Relaxed structures: GaP/GaP0.9375Sb0.0625 on GaP(001)

Each layer is strained to the substrate's lattice, and an alloy is one quasirandom cell.

A superlattice of the two layers (Ga48P47Sb), relaxed in r2SCAN:
96
Lattice="7.6863 0 0 0 7.6863 0 0 0 32.8313" pbc="T T T"
Ga 3.843 3.845 0.665
Ga 0 3.86 0.69
Ga 0 7.67 0.69
Ga 3.843 7.685 0.665
P 1.928 3.85 2.039
P 5.758 3.85 2.039
P 1.928 7.68 2.039
P 5.758 7.68 2.039
Ga 1.923 1.922 3.394
Ga 5.763 1.922 3.394
Ga 1.928 5.765 3.407
Ga 5.758 5.765 3.407
P 0 1.922 4.755
P 3.843 1.922 4.759
P 0 5.765 4.76
P 3.843 5.765 4.772
Ga 0 0.001 6.12
Ga 3.843 0.003 6.126
Ga 0 3.842 6.12
Ga 3.843 3.84 6.126
P 1.92 0.001 7.484
P 5.766 0.001 7.484
P 1.92 3.842 7.484
P 5.766 3.842 7.484
Ga 1.921 1.922 8.847
Ga 5.766 1.922 8.847
Ga 1.921 5.765 8.845
Ga 5.765 5.765 8.845
P 0 1.922 10.21
P 3.843 1.922 10.207
P 0 5.765 10.207
P 3.843 5.765 10.208
Ga 0 0 11.57
Ga 3.843 0.001 11.57
Ga 0 3.843 11.57
Ga 3.843 3.842 11.57
P 1.921 0.001 12.932
P 5.765 0.001 12.932
P 1.921 3.842 12.932
P 5.765 3.842 12.932
Ga 1.92 1.922 14.296
Ga 5.766 1.922 14.296
Ga 1.921 5.765 14.293
Ga 5.765 5.765 14.293
P 3.843 5.765 15.648
P 0 1.922 15.663
P 3.843 1.922 15.658
P 0 5.765 15.657
Ga 0 3.846 17.022
Ga 3.843 3.849 17.012
Ga 0 7.683 17.022
Ga 3.843 7.68 17.012
P 1.927 3.85 18.379
P 5.759 3.85 18.379
P 1.927 7.68 18.379
P 5.759 7.68 18.379
Ga 1.936 1.922 19.728
Ga 5.75 1.922 19.728
Ga 1.924 5.765 19.754
Ga 5.763 5.765 19.754
P 0 1.922 21.052
P 3.843 1.922 21.116
P 0 5.765 21.117
P 3.843 5.765 21.127
Ga 0 0.036 22.439
Ga 0 3.807 22.439
Ga 3.843 0.002 22.491
Ga 3.843 3.841 22.491
P 1.895 0.029 23.828
P 5.791 0.029 23.828
P 1.895 3.814 23.828
P 5.791 3.814 23.828
Ga 1.795 5.765 25.127
Ga 5.891 5.765 25.127
Ga 1.917 1.922 25.251
Ga 5.77 1.922 25.251
P 0 1.922 26.624
P 3.843 1.922 26.632
P 0 5.765 26.618
Sb 3.843 5.765 26.628
Ga 0 0.005 27.998
Ga 0 3.838 27.998
Ga 3.843 0.129 28.126
Ga 3.843 3.715 28.126
P 1.892 0.027 29.422
P 5.795 0.027 29.422
P 1.892 3.816 29.423
P 5.795 3.816 29.422
Ga 1.884 1.922 30.813
Ga 5.802 1.922 30.813
Ga 1.92 5.765 30.759
Ga 5.766 5.765 30.759
P 3.843 1.922 32.133
P 0 5.765 32.132
P 3.843 5.765 32.123
P 0 1.922 32.2
